Relaxed point defects in Ga10Si2O19 (Cmc21)

Each is one defect in a periodic cell, named by the atoms that it adds and removes. Nearby atoms may have rearranged, and its site needn't be the most stable one. Unless it was free, the lattice is the bulk crystal's, which may come from another functional.

One O vacancy (Ga40O75Si8, charge +2), loosely relaxed in r2SCAN:
123
Lattice="6.1178 0 7.7963 -6.1178 0 7.7963 3.0589 -15.3465 0" pbc="T T T"
O 3.055 -12.792 0.779
O 0.028 -0.73 0.991
Ga 1.404 -9.622 1.523
O 3.056 -10.379 2.08
O 0.004 -3.107 2.062
Ga 3.052 -12.205 2.568
O 1.65 -8.324 2.968
Si 3.059 -7.438 3.042
O 1.582 -1.151 3.131
O -1.572 -1.032 3.056
O 1.543 -12.612 3.444
O 4.564 -12.568 3.454
Ga 3.058 -3.796 3.455
Si -0.001 -3.747 3.534
O -1.319 -4.731 3.743
O 1.387 -4.64 3.837
Ga -0.006 -0.782 3.876
Ga -0.016 -8.733 3.979
Ga 3.057 -0.922 4.154
O 3.056 -6.664 4.477
O 0.018 -14.7 4.695
O 6.103 -14.569 4.655
O 3.07 -14.523 4.668
O -3.061 -2.814 4.746
O -0.047 -2.568 4.722
O 0.022 -7.111 4.961
O 3.063 -2.643 4.958
Ga 1.49 -13.55 5.182
Ga 4.605 -13.477 5.205
Ga -1.485 -5.917 5.321
Ga 1.475 -5.867 5.431
Ga 4.637 -5.865 5.43
O -0.004 -12.364 5.668
O 6.122 -12.323 5.688
O 0.023 -9.383 5.816
O 6.094 -9.371 5.817
O 3.063 -12.269 5.952
O -0.048 -4.932 6.175
O -3.062 -5.118 6.457
O 3.055 -5.115 6.525
Ga -3.06 -3.189 6.529
Ga -0.035 -3.139 6.518
Ga 3.06 -3.214 6.741
Si -0.002 -7.986 6.791
Si 6.116 -7.976 6.79
O -1.501 -14.426 6.903
O 1.513 -14.429 6.887
O 4.609 -14.436 6.876
O 7.625 -14.432 6.895
Ga 0.017 -11.084 6.91
Ga 6.102 -11.049 6.925
O -1.51 -7.238 6.905
O 1.436 -7.132 6.955
O 4.675 -7.129 6.956
Si -3.06 -11.597 7.403
Si 3.06 -11.625 7.424
O -4.575 -2.608 7.351
O -1.544 -2.616 7.352
O 1.471 -2.631 7.369
O 4.648 -2.624 7.371
O -1.71 -10.647 7.641
O 7.835 -10.634 7.646
O 1.72 -10.679 7.663
O 4.392 -10.669 7.668
Ga -3.059 -6.542 7.723
Ga -3.056 -14.592 7.782
Ga 3.063 -14.61 7.776
Ga 0.01 -14.355 7.927
Ga 6.112 -14.357 7.92
Ga 3.054 -6.659 7.888
O 0 -8.743 8.326
O 6.113 -8.743 8.324
O 3.065 -12.833 8.578
O -0.014 -12.619 8.631
O 6.134 -12.621 8.622
O 3.056 -0.679 8.637
O -3.054 -0.638 8.727
O -0.024 -0.748 8.778
O 3.056 -8.278 8.874
Ga -4.526 -1.827 9.134
Ga -1.589 -1.834 9.135
Ga 1.561 -1.818 9.134
Ga 4.559 -1.811 9.131
Ga -1.406 -9.628 9.317
Ga 1.592 -9.494 9.277
Ga 4.523 -9.489 9.278
O -3.06 -6.52 9.51
O 3.06 -3.072 9.519
O -3.059 -3.097 9.597
O 3.06 -6.014 9.724
O -0.004 -3.112 9.861
O 3.061 -10.488 10.033
Ga 3.065 -12.273 10.387
Ga 0.021 -12.229 10.412
Ga 6.096 -12.234 10.401
O 0.043 -10.28 10.398
O 6.075 -10.286 10.4
Si 3.059 -7.419 10.681
O -1.652 -8.326 10.765
O 1.602 -8.249 10.834
O 4.517 -8.248 10.833
Ga 3.06 -4.312 10.819
O -1.584 -1.143 10.926
O 1.573 -1.031 10.856
O 4.579 -12.754 11.225
O 1.549 -12.711 11.237
Si 0 -3.756 11.33
O 1.321 -4.734 11.539
O -1.39 -4.646 11.629
Ga 0.006 -0.8 11.681
Ga 0.018 -8.73 11.774
Ga 3.062 -1.067 11.897
O 3.059 -6.655 12.207
O 3.051 -14.575 12.535
O 0.043 -2.579 12.519
O -0.025 -7.106 12.757
Ga 4.642 -13.585 12.984
Ga 1.506 -13.509 13.013
Ga 1.484 -5.915 13.119
O 3.051 -12.262 13.743
O 0.042 -4.93 13.972
Ga 0.034 -3.139 14.318
O 1.506 -7.234 14.704

One O vacancy (Ga40O75Si8, charge +1, atomic moments summing to 0.6 μB), loosely relaxed in r2SCAN:
123
Lattice="6.1178 0 7.7963 -6.1178 0 7.7963 3.0589 -15.3465 0" pbc="T T T"
O 3.057 -12.801 0.772
O 0.018 -0.735 0.982
Ga 1.524 -9.498 1.452
O 3.055 -10.419 2.148
O -0.011 -3.105 2.073
Ga 3.053 -12.22 2.575
O 1.658 -8.255 2.979
Si 3.056 -7.356 3.037
O 1.573 -1.118 3.115
O -1.583 -1.042 3.07
O 1.538 -12.673 3.43
O 4.572 -12.634 3.436
Ga 3.058 -3.851 3.424
Si -0.012 -3.752 3.543
O -1.325 -4.734 3.768
O 1.373 -4.644 3.837
Ga -0.012 -0.788 3.88
Ga 0.009 -8.728 3.954
Ga 3.058 -0.938 4.13
O 3.057 -6.629 4.503
O 0.008 -14.72 4.712
O 6.113 -14.596 4.674
O 3.068 -14.545 4.698
O -0.039 -2.566 4.728
O -3.06 -2.836 4.795
O 3.06 -2.671 4.911
O 0.028 -7.112 4.961
Ga 1.483 -13.566 5.18
Ga 4.612 -13.495 5.201
Ga -1.501 -5.929 5.372
Ga 1.474 -5.868 5.434
Ga 4.641 -5.865 5.437
O 0.004 -12.371 5.673
O 6.115 -12.332 5.689
O 0.048 -9.397 5.788
O 6.066 -9.386 5.787
O 3.067 -12.282 5.954
O -0.039 -4.927 6.184
O -3.06 -5.197 6.512
O 3.056 -5.105 6.542
Ga -0.035 -3.137 6.526
Ga -3.062 -3.281 6.576
Ga 3.057 -3.209 6.703
Si 0.024 -8.001 6.759
Si 6.092 -7.994 6.759
O -1.505 -14.429 6.896
O 1.512 -14.432 6.895
O 4.616 -14.439 6.884
O 7.626 -14.437 6.888
Ga 0.017 -11.086 6.916
Ga 6.105 -11.053 6.928
O -1.473 -7.244 6.886
O 1.457 -7.141 6.94
O 4.659 -7.136 6.945
Si -3.06 -11.611 7.389
Si 3.061 -11.631 7.423
O -4.575 -2.621 7.36
O -1.547 -2.627 7.361
O 1.48 -2.616 7.36
O 4.634 -2.614 7.361
O -1.715 -10.669 7.614
O 7.838 -10.659 7.62
O 1.725 -10.685 7.657
O 4.393 -10.68 7.666
Ga -3.058 -14.587 7.782
Ga 3.066 -14.604 7.777
Ga -3.058 -6.797 7.824
Ga 0.005 -14.336 7.927
Ga 6.119 -14.349 7.927
Ga 3.055 -6.666 7.891
O 0.017 -8.753 8.289
O 6.1 -8.755 8.288
O 3.064 -12.835 8.586
O -0.006 -12.606 8.624
O 6.13 -12.618 8.623
O 3.06 -0.675 8.645
O -3.056 -0.625 8.721
O -0.015 -0.75 8.774
O 3.056 -8.285 8.878
Ga -4.527 -1.815 9.128
Ga -1.59 -1.822 9.128
Ga 1.57 -1.821 9.14
Ga 4.553 -1.816 9.139
Ga -1.527 -9.501 9.241
Ga 1.57 -9.494 9.276
Ga 4.542 -9.492 9.276
O 3.06 -3.076 9.545
O -3.063 -6.312 9.594
O -3.06 -3.07 9.601
O 3.059 -6.021 9.728
O 0.012 -3.111 9.872
O 3.059 -10.485 10.024
Ga 3.065 -12.264 10.397
Ga 0 -12.165 10.397
Ga 6.12 -12.173 10.392
O -0.024 -10.234 10.358
O 6.136 -10.242 10.361
Si 3.057 -7.431 10.685
O -1.664 -8.254 10.771
O 1.597 -8.254 10.834
O 4.519 -8.255 10.833
Ga 3.06 -4.33 10.837
O -1.575 -1.116 10.91
O 1.585 -1.043 10.867
O 1.528 -12.675 11.233
O 4.598 -12.713 11.223
Si 0.011 -3.756 11.342
O 1.327 -4.735 11.568
O -1.375 -4.646 11.633
Ga -0.016 -8.723 11.746
Ga 0.013 -0.794 11.676
Ga 3.061 -1.096 11.934
O 3.059 -6.664 12.207
O 3.052 -14.555 12.5
O 0.036 -2.569 12.525
O -0.03 -7.108 12.758
Ga 4.642 -13.573 12.976
Ga 1.501 -13.505 13
Ga 1.504 -5.928 13.169
O 3.052 -12.283 13.728
O 0.036 -4.926 13.981
Ga 0.031 -3.136 14.325
O 1.472 -7.243 14.684

One Ga vacancy (Ga39O76Si8, charge -3), loosely relaxed in r2SCAN:
123
Lattice="6.1178 0 7.7963 -6.1178 0 7.7963 3.0589 -15.3465 0" pbc="T T T"
O 3.059 -12.764 0.791
O 0.017 -0.737 0.906
Ga 1.609 -9.459 1.471
O -0.026 -3.038 2.052
Ga 3.015 -12.23 2.622
O 2.497 -10.558 2.596
Si 3.085 -7.509 2.796
O 1.531 -8.114 3.016
Ga 3.068 -4.463 2.971
O -1.571 -0.962 3.054
O 1.57 -0.978 3.051
O 1.515 -12.994 3.404
O 4.556 -12.727 3.454
Si -0.018 -3.697 3.519
O 1.317 -4.617 3.719
O -1.353 -4.634 3.754
Ga -0.01 -8.654 3.934
Ga 0.001 -0.744 3.884
Ga 3.062 -1.041 4.116
O 3.022 -6.438 4.311
O -0.014 -2.512 4.706
O 6.115 -14.701 4.769
O -3.066 -2.728 4.811
O 3.067 -2.719 4.848
O -0.018 -14.731 4.852
O 3.071 -14.632 4.898
O -0.023 -6.993 4.859
Ga 4.635 -13.529 5.232
Ga 1.472 -13.543 5.25
Ga 1.473 -5.872 5.312
Ga 4.629 -5.936 5.313
Ga -1.485 -5.894 5.375
O 0.033 -12.291 5.711
O 6.121 -12.328 5.69
O 0.043 -9.301 5.749
O 6.124 -9.368 5.808
O 3.091 -12.306 5.972
O 0.008 -4.858 6.122
O -3.039 -5.133 6.469
O 3.083 -5.111 6.517
Ga 0.009 -3.093 6.51
Ga -3.052 -3.239 6.556
Ga 3.071 -3.222 6.586
Si 0.052 -8.01 6.845
Si 6.134 -7.977 6.759
Ga 6.129 -11.006 6.915
O -1.401 -7.149 6.918
O 1.466 -7.089 6.854
O 4.667 -7.147 6.886
O 1.493 -14.352 6.989
O 4.65 -14.368 6.97
O 7.602 -14.398 6.959
O -1.483 -14.336 6.976
Ga -0.024 -10.938 6.973
Si -3.044 -11.585 7.373
Si 3.076 -11.632 7.437
O -4.589 -2.669 7.375
O -1.52 -2.655 7.369
O 1.525 -2.625 7.365
O 4.615 -2.623 7.369
O -1.751 -10.683 7.483
O 7.845 -10.654 7.62
O 1.742 -10.73 7.666
O 4.405 -10.674 7.656
Ga 3.074 -14.565 7.797
Ga -3.058 -14.523 7.804
Ga 3.06 -6.672 7.818
Ga -3.003 -6.813 7.877
Ga 0.001 -14.284 8.042
Ga 6.129 -14.267 8.033
O 0.152 -8.826 8.236
O 6.118 -8.732 8.292
O 3.105 -12.816 8.628
O -3.054 -0.667 8.647
O 6.128 -12.561 8.718
O -0.002 -0.775 8.691
O 3.063 -0.634 8.667
O -0.005 -12.598 8.752
O 3.063 -8.257 8.843
O -3.075 -8.283 8.972
Ga -4.531 -1.81 9.128
Ga -1.581 -1.82 9.132
Ga 1.583 -1.792 9.124
Ga 4.55 -1.773 9.121
Ga 1.514 -9.483 9.325
Ga 4.544 -9.459 9.285
O -3.054 -3.041 9.632
O 3.063 -3.009 9.586
O -2.965 -6.02 9.654
O 3.063 -5.966 9.666
O 0.027 -3.068 9.865
O 3.065 -10.453 10.04
Ga 3.074 -12.222 10.447
O 5.959 -10.2 10.439
Ga 0.001 -12.088 10.504
Ga 6.193 -12.075 10.498
O 0.289 -10.28 10.622
Si 3.04 -7.372 10.642
O 4.489 -8.163 10.809
O 1.577 -8.116 10.792
Ga 3.058 -4.339 10.795
O 1.568 -0.968 10.844
O -1.56 -0.99 10.852
O -1.707 -8.238 11.13
O 1.555 -12.829 11.22
O 4.616 -12.723 11.259
Si 0.019 -3.728 11.331
O -1.307 -4.662 11.548
O 1.355 -4.667 11.561
Ga -0.062 -8.751 11.691
Ga 0.005 -0.774 11.699
Ga 3.055 -1.023 11.91
O 3.067 -6.576 12.168
O 0.02 -2.542 12.515
O 3.082 -14.62 12.645
O 0.047 -7.1 12.766
Ga 1.496 -13.548 13.024
Ga 4.649 -13.508 13.038
Ga 1.518 -5.909 13.18
O 2.988 -12.329 13.725
O 0.003 -4.904 13.923
Ga 0.005 -3.136 14.32
O 1.487 -7.159 14.716

One Ga vacancy (Ga39O76Si8, charge -2, atomic moments summing to 0.8 μB), loosely relaxed in r2SCAN:
123
Lattice="6.1178 0 7.7963 -6.1178 0 7.7963 3.0589 -15.3465 0" pbc="T T T"
O 3.041 -12.767 0.804
O 0.015 -0.752 0.891
Ga 1.54 -9.395 1.447
O -0.009 -3.042 2.064
Ga 3.068 -12.28 2.604
O 2.66 -10.484 2.61
Si 3.064 -7.512 2.819
O 1.512 -8.148 3.025
Ga 3.076 -4.433 2.961
O 1.567 -0.963 3.042
O -1.562 -0.947 3.042
O 1.526 -12.767 3.435
O 4.58 -12.697 3.464
Si -0.002 -3.702 3.532
O 1.338 -4.629 3.731
O -1.342 -4.634 3.765
Ga 0.003 -0.752 3.893
Ga -0.021 -8.648 3.967
Ga 3.064 -1.037 4.096
O 3.029 -6.52 4.327
O 0 -2.511 4.715
O 0.004 -14.664 4.781
O 6.11 -14.701 4.767
O 3.051 -14.572 4.817
O -3.058 -2.701 4.813
O 3.071 -2.716 4.825
O -0.024 -6.991 4.867
Ga 4.635 -13.535 5.233
Ga 1.476 -13.495 5.266
Ga 1.479 -5.881 5.315
Ga 4.617 -5.926 5.318
Ga -1.482 -5.89 5.385
O 0.016 -12.274 5.732
O 6.119 -12.333 5.69
O 6.124 -9.372 5.813
O 0.028 -9.304 5.771
O 3.082 -12.293 5.975
O 0.01 -4.861 6.122
O -3.042 -5.137 6.476
O 3.083 -5.115 6.484
Ga 0.012 -3.1 6.523
Ga -3.048 -3.231 6.552
Ga 3.075 -3.218 6.562
Si 6.121 -7.966 6.741
O 4.625 -14.39 6.949
Ga 6.123 -11.012 6.906
Si 0.046 -8.003 6.864
O -1.406 -7.146 6.935
O 1.463 -7.09 6.867
O 4.66 -7.143 6.882
O 1.493 -14.359 6.974
O 7.605 -14.393 6.954
O -1.48 -14.329 6.977
Ga -0.038 -10.936 7.003
Si -3.057 -11.578 7.387
Si 3.071 -11.627 7.445
O -4.588 -2.673 7.374
O -1.518 -2.654 7.371
O 4.617 -2.653 7.371
O 1.535 -2.643 7.369
O -1.767 -10.679 7.536
O 1.739 -10.723 7.679
O 4.41 -10.68 7.662
O 7.824 -10.658 7.687
Ga 3.063 -14.573 7.806
Ga -3.058 -14.546 7.79
Ga 3.06 -6.669 7.822
Ga -3.012 -6.781 7.873
Ga 0.007 -14.287 8.041
Ga 6.116 -14.313 8
O 0.148 -8.818 8.255
O 6.094 -8.705 8.286
O 3.097 -12.821 8.627
O -3.051 -0.661 8.648
O -0.012 -12.597 8.749
O 6.113 -12.611 8.701
O 0.004 -0.784 8.688
O 3.066 -0.66 8.653
O 3.07 -8.256 8.854
O -3.115 -8.265 8.979
Ga -4.53 -1.808 9.123
Ga -1.574 -1.816 9.13
Ga 1.587 -1.81 9.129
Ga 4.557 -1.799 9.122
Ga 1.521 -9.477 9.33
Ga 4.545 -9.458 9.275
O -3.051 -3.031 9.618
O 3.07 -3.016 9.595
O -2.965 -6.028 9.679
O 3.08 -5.974 9.67
O 0.025 -3.07 9.87
O 3.085 -10.454 10.041
Ga 3.049 -12.222 10.437
O 6.064 -10.223 10.388
Ga 0.023 -12.09 10.497
Ga 6.108 -12.118 10.456
O 0.299 -10.286 10.622
Si 3.05 -7.383 10.642
O 4.496 -8.207 10.819
O 1.583 -8.123 10.798
Ga 3.07 -4.345 10.798
O -1.551 -0.975 10.847
O 1.572 -0.959 10.842
O -1.764 -8.381 11.113
O 1.551 -12.841 11.221
O 4.58 -12.711 11.272
Si 0.019 -3.732 11.335
O -1.316 -4.668 11.549
O 1.359 -4.672 11.559
Ga -0.066 -8.765 11.691
Ga 0.011 -0.776 11.706
Ga 3.065 -0.998 11.9
O 3.077 -6.582 12.166
O 0.02 -2.546 12.518
O 3.089 -14.616 12.654
O 0.016 -7.109 12.737
Ga 1.493 -13.558 13.021
Ga 4.644 -13.495 13.052
Ga 1.514 -5.92 13.16
O 2.973 -12.313 13.742
O 0.009 -4.918 13.909
Ga 0.01 -3.153 14.321
O 1.483 -7.168 14.695

One Si vacancy (Ga40O76Si7, charge -4), loosely relaxed in r2SCAN:
123
Lattice="6.1178 0 7.7963 -6.1178 0 7.7963 3.0589 -15.3465 0" pbc="T T T"
O 0.005 -0.757 0.894
O 3.066 -12.768 0.967
Ga 1.57 -9.504 1.602
O -0.012 -3.057 2.019
O 3.061 -10.483 2.399
O 0.071 -10.248 2.694
Si 3.061 -7.394 2.879
Ga 3.074 -4.305 3.033
O -1.614 -0.962 2.991
O 1.61 -0.987 3.003
O 1.653 -8.242 3.112
O 1.47 -13.001 3.307
O 4.657 -13.008 3.309
Ga 3.065 -12.066 3.307
Si -0.011 -3.72 3.483
O -1.367 -4.619 3.714
O 1.34 -4.627 3.711
Ga -0.004 -0.782 3.8
Ga -0.021 -8.624 4.02
Ga 3.144 -1.008 4.048
O 3.061 -6.532 4.364
O -0.019 -6.847 4.569
O -3.073 -2.695 4.733
O 3.075 -2.748 4.726
O -0.007 -2.534 4.654
O -0.019 -14.721 4.868
O 6.137 -14.746 4.879
O 3.061 -14.795 4.957
Ga 1.537 -13.521 5.21
Ga 4.583 -13.528 5.213
O 3.064 -12.257 5.203
Ga -1.485 -5.903 5.294
Ga 1.444 -5.914 5.312
Ga 4.687 -5.89 5.32
O 0.013 -12.319 5.753
O 6.108 -12.332 5.762
O -0.096 -9.181 5.818
O 6.216 -9.175 5.809
O -0.006 -4.884 6.092
O -3.072 -5.136 6.412
O 3.073 -5.171 6.473
Ga 3.101 -3.256 6.481
Ga -3.097 -3.226 6.466
Ga -0.003 -3.106 6.459
O 4.729 -7.154 6.881
O -1.444 -7.105 6.866
O 1.389 -7.145 6.882
O -1.531 -14.357 7.002
O 7.652 -14.351 7.007
O 1.57 -14.111 7.03
O 4.547 -14.108 7.037
Si -0.037 -8.03 6.983
Si 6.157 -8.035 6.982
Ga 6.037 -11.358 7.271
Ga 0.082 -11.332 7.251
O -1.554 -2.765 7.305
O 1.556 -2.756 7.289
O -4.606 -2.668 7.328
O 4.609 -2.665 7.317
Si -3.056 -11.61 7.607
O -1.692 -10.673 7.805
O 7.81 -10.682 7.81
O 1.524 -10.468 7.758
O 4.604 -10.47 7.761
Ga -3.062 -6.696 7.826
Ga 3.065 -6.705 7.796
Ga 3.057 -14.572 7.891
Ga 0.02 -14.358 7.948
Ga 6.099 -14.363 7.948
Ga -3.056 -14.443 7.976
O 0 -0.968 8.417
O -0.11 -8.519 8.532
O 6.23 -8.525 8.533
O -3.02 -0.72 8.524
O 3.027 -0.726 8.511
O 0.058 -12.668 8.735
O 6.058 -12.679 8.749
O -3.057 -8.282 8.897
O 3.061 -8.24 8.898
Ga 1.563 -1.894 9.046
Ga -1.558 -1.9 9.053
Ga -4.53 -1.809 9.067
Ga 4.537 -1.809 9.066
Ga 1.571 -9.556 9.305
Ga 4.547 -9.555 9.305
Ga -1.566 -9.505 9.397
O 3.061 -3.035 9.541
O 3.047 -13.918 9.622
O -3.06 -3.039 9.555
O -3.055 -5.999 9.674
O 3.056 -5.995 9.655
O 0.009 -3.113 9.787
O 3.058 -10.54 10.073
Ga 3.056 -12.282 10.486
Ga -0.007 -12.144 10.495
Ga 6.127 -12.145 10.507
O -0.07 -10.249 10.478
Si 3.057 -7.441 10.607
O -1.519 -0.945 10.726
O 1.519 -0.924 10.71
O 1.637 -8.305 10.831
O 4.476 -8.308 10.836
Ga 3.041 -4.349 10.761
Ga 3.054 -15.302 10.94
O -1.651 -8.243 10.91
Si 0.008 -3.64 11.317
O 1.503 -12.535 11.416
O 4.609 -12.534 11.413
O -1.33 -4.612 11.525
O 1.353 -4.602 11.528
Ga 0.021 -8.609 11.816
Ga 2.97 -0.983 11.837
O 3.055 -6.601 12.113
O 0.018 -6.834 12.371
O 3.058 -14.457 12.538
O 0.004 -2.492 12.454
Ga 1.488 -13.478 13.102
Ga 4.629 -13.471 13.103
Ga 1.467 -5.877 13.101
O 3.063 -12.225 13.909
O 0.004 -4.875 13.951
Ga 0.005 -3.055 14.187
O 1.445 -7.11 14.663

One Si vacancy (Ga40O76Si7, charge -3, atomic moments summing to 0.9 μB), loosely relaxed in r2SCAN:
123
Lattice="6.1178 0 7.7963 -6.1178 0 7.7963 3.0589 -15.3465 0" pbc="T T T"
O 3.06 -12.731 0.949
O 0.005 -0.751 0.875
Ga 1.558 -9.477 1.574
O -0.001 -3.081 2.029
O 3.056 -10.452 2.392
O 0.073 -10.238 2.703
Si 3.058 -7.387 2.898
O -1.607 -0.972 2.992
O 1.608 -0.979 2.997
O 1.607 -8.196 3.097
Ga 3.076 -4.267 3.066
Ga 3.057 -12.103 3.194
O 1.455 -13.033 3.256
O 4.657 -13.03 3.264
Si -0.001 -3.752 3.487
O -1.34 -4.694 3.729
O 1.337 -4.689 3.737
Ga 0 -0.796 3.81
Ga -0.004 -8.713 4.033
Ga 3.15 -0.989 4.026
O 3.061 -6.591 4.414
O 3.084 -2.754 4.687
O -3.077 -2.736 4.684
O -0.003 -2.562 4.652
O -0.023 -14.732 4.87
O 6.135 -14.74 4.874
O -0.007 -7.056 4.939
O 3.056 -14.814 4.971
O 3.055 -12.253 5.121
Ga 1.54 -13.517 5.18
Ga 4.569 -13.515 5.188
Ga -1.5 -5.899 5.356
Ga 1.488 -5.898 5.373
Ga 4.653 -5.879 5.37
O 0.008 -12.289 5.675
O 6.104 -12.292 5.677
O -0.025 -9.317 5.895
O 6.144 -9.317 5.89
O -0.003 -4.891 6.103
O -3.077 -5.118 6.436
Ga -3.098 -3.205 6.449
O 3.078 -5.131 6.469
Ga 3.106 -3.216 6.461
Ga 0.001 -3.106 6.465
Si -0.021 -7.957 6.896
Si 6.139 -7.965 6.901
O -1.474 -7.102 6.931
O 1.446 -7.119 6.949
O 4.674 -7.137 6.941
O -1.53 -14.31 6.996
O 7.65 -14.311 7
O 1.569 -14.068 7.011
O 4.55 -14.071 7.016
Ga 0.014 -11.096 7.016
Ga 6.103 -11.101 7.02
O -1.558 -2.76 7.294
O 1.562 -2.753 7.287
O -4.6 -2.646 7.314
O 4.61 -2.647 7.311
Si -3.058 -11.589 7.575
Ga 3.057 -14.583 7.847
O -1.714 -10.626 7.766
O 7.833 -10.627 7.766
Ga 0.026 -14.303 7.94
Ga 6.094 -14.304 7.946
O 1.541 -10.686 7.878
O 4.567 -10.691 7.874
Ga -3.066 -6.663 7.885
Ga 3.068 -6.684 7.875
Ga -3.056 -14.431 7.957
O -0.054 -8.573 8.447
O 0.004 -0.975 8.4
O 6.168 -8.585 8.451
O -3.015 -0.688 8.504
O 3.027 -0.692 8.501
O 0 -12.594 8.688
O 6.111 -12.584 8.682
O -3.061 -8.261 8.935
O 3.058 -8.272 8.928
Ga -1.559 -1.886 9.047
Ga 1.569 -1.883 9.045
Ga -4.52 -1.779 9.056
Ga 4.533 -1.783 9.058
Ga 1.567 -9.539 9.312
Ga 4.55 -9.542 9.313
Ga -1.561 -9.476 9.369
O 3.063 -3.033 9.55
O 3.052 -13.914 9.572
O -3.056 -3.026 9.56
O -3.061 -5.978 9.716
O 3.066 -6.007 9.708
O 0.009 -3.132 9.801
O 3.057 -10.508 10.108
Ga 3.05 -12.277 10.44
Ga -0.01 -12.147 10.466
Ga 6.119 -12.15 10.464
O -0.078 -10.235 10.497
Si 3.06 -7.442 10.665
O -1.51 -0.926 10.712
O 1.515 -0.914 10.704
Ga 3.05 -4.305 10.819
Ga 3.057 -15.276 10.914
O 1.613 -8.276 10.864
O 4.508 -8.276 10.866
O -1.612 -8.198 10.892
Si 0.009 -3.689 11.318
O 1.503 -12.558 11.364
O 4.603 -12.559 11.357
O -1.318 -4.69 11.534
O 1.337 -4.693 11.529
Ga 0.001 -8.705 11.828
Ga 2.968 -0.983 11.821
O 3.06 -6.635 12.183
O 3.056 -14.453 12.527
O 0.011 -2.548 12.452
O 0.01 -7.043 12.72
Ga 1.479 -13.479 13.074
Ga 4.629 -13.472 13.073
Ga 1.484 -5.881 13.153
O 3.06 -12.193 13.873
O 0.006 -4.893 13.967
Ga 0.007 -3.065 14.2
O 1.474 -7.12 14.722

One interstitial O atom (Ga40O77Si8, charge -2), loosely relaxed in r2SCAN:
125
Lattice="6.1178 0 7.7963 -6.1178 0 7.7963 3.0589 -15.3465 0" pbc="T T T"
Ga 3.087 -14.527 0.258
O 2.834 -12.585 0.586
O 0.012 -1.022 0.619
Ga 1.586 -9.497 1.49
O -0.048 -3.207 2.027
O 3.594 -14.245 2.075
O 3.057 -10.523 2.2
Ga 3.129 -12.432 2.487
O -0.002 -10.229 2.612
Si 3.055 -7.398 2.899
O -1.495 -0.953 2.953
O 1.611 -8.24 3.053
Ga 3.052 -4.289 3.084
O 1.516 -1.276 3.081
Ga 0.099 -0.163 3.324
O 1.572 -12.668 3.477
Si -0.015 -3.706 3.555
O 4.57 -12.348 3.681
O -1.333 -4.741 3.783
O 1.336 -4.68 3.802
Ga 0.018 -8.715 3.99
Ga -2.95 -1.029 4.048
Ga 3.014 -1.047 4.081
O 3.055 -6.628 4.424
O 6.07 -14.679 4.708
O -3.04 -2.766 4.734
O -0.084 -2.585 4.715
O 0.033 -14.713 4.786
O 3.11 -2.781 4.78
O 3.071 -14.546 4.857
O 0.009 -7.101 4.986
Ga 1.5 -13.519 5.246
Ga 4.616 -13.471 5.253
Ga -1.48 -5.895 5.396
Ga 1.478 -5.879 5.403
Ga 4.618 -5.879 5.401
O 0.005 -12.32 5.702
O 6.166 -12.375 5.804
O 0.041 -9.369 5.834
O 6.035 -9.354 5.835
O 3.04 -12.252 6.054
O -0.005 -4.93 6.218
O 3.029 -5.152 6.505
O -3.043 -5.147 6.497
Ga -3.003 -3.223 6.499
Ga 3.01 -3.235 6.536
Ga -0.007 -3.101 6.452
Si 0 -7.976 6.812
Si 6.1 -7.961 6.817
O -1.465 -7.166 6.937
O 7.694 -14.456 6.958
O -1.553 -14.3 6.986
O 1.462 -14.304 7.016
O 4.623 -14.337 6.972
Ga -0.006 -11.061 6.974
Ga 6.106 -11.039 6.988
O 1.455 -7.156 6.957
O 4.654 -7.118 6.962
Si -3.102 -11.468 7.255
O -4.536 -2.788 7.346
O 4.548 -2.81 7.371
O 1.499 -2.659 7.361
O -1.51 -2.637 7.355
Si 3.047 -11.617 7.52
O 7.838 -10.458 7.512
O -1.736 -10.577 7.574
O 1.704 -10.671 7.739
O 4.384 -10.658 7.727
Ga 3.05 -14.571 7.8
Ga 6.167 -14.314 7.947
Ga -3.059 -6.653 7.884
Ga 3.045 -6.661 7.894
Ga -0.066 -14.3 8.042
O -0.01 -8.731 8.338
O 6.099 -8.71 8.347
O 3.07 -0.68 8.599
O 3.057 -12.81 8.685
O -0.085 -12.554 8.739
O 6.125 -12.574 8.669
O -0.001 -0.767 8.718
O -3.082 -0.668 8.662
O -3.06 -8.25 8.901
O 3.052 -8.274 8.905
Ga -4.542 -1.899 9.079
Ga 4.561 -1.881 9.075
Ga -1.583 -1.813 9.123
Ga 1.592 -1.801 9.119
Ga -1.59 -9.503 9.3
Ga 1.551 -9.474 9.329
Ga 4.553 -9.475 9.328
O -3.018 -3.074 9.563
O 3.047 -3.034 9.602
O -3.062 -5.989 9.736
O 3.051 -6 9.738
O 0.017 -3.075 9.898
O 3.057 -10.461 10.095
O 0.018 -10.201 10.418
Ga 3.065 -12.24 10.506
Ga 6.167 -12.16 10.451
Ga -0.037 -12.131 10.523
Si 3.055 -7.399 10.714
O -1.618 -8.234 10.852
O 1.596 -8.212 10.864
O 4.513 -8.224 10.867
Ga 3.081 -4.298 10.872
O -1.569 -1.001 10.865
O 1.611 -0.977 10.851
O 1.511 -12.72 11.279
O 4.628 -12.726 11.257
Si 0.011 -3.738 11.36
O -1.326 -4.696 11.578
O 1.347 -4.695 11.587
Ga 0.026 -0.783 11.672
Ga -0.027 -8.704 11.791
O 3.053 -6.643 12.236
O 3.076 -14.556 12.529
O 0.021 -2.538 12.531
O -0.01 -7.089 12.789
Ga 4.645 -13.557 13.042
Ga 1.502 -13.577 13.058
Ga 1.489 -5.888 13.2
O 3.051 -12.15 13.594
O -0.003 -4.888 13.93
Ga 0 -3.098 14.35
O 1.443 -7.136 14.751
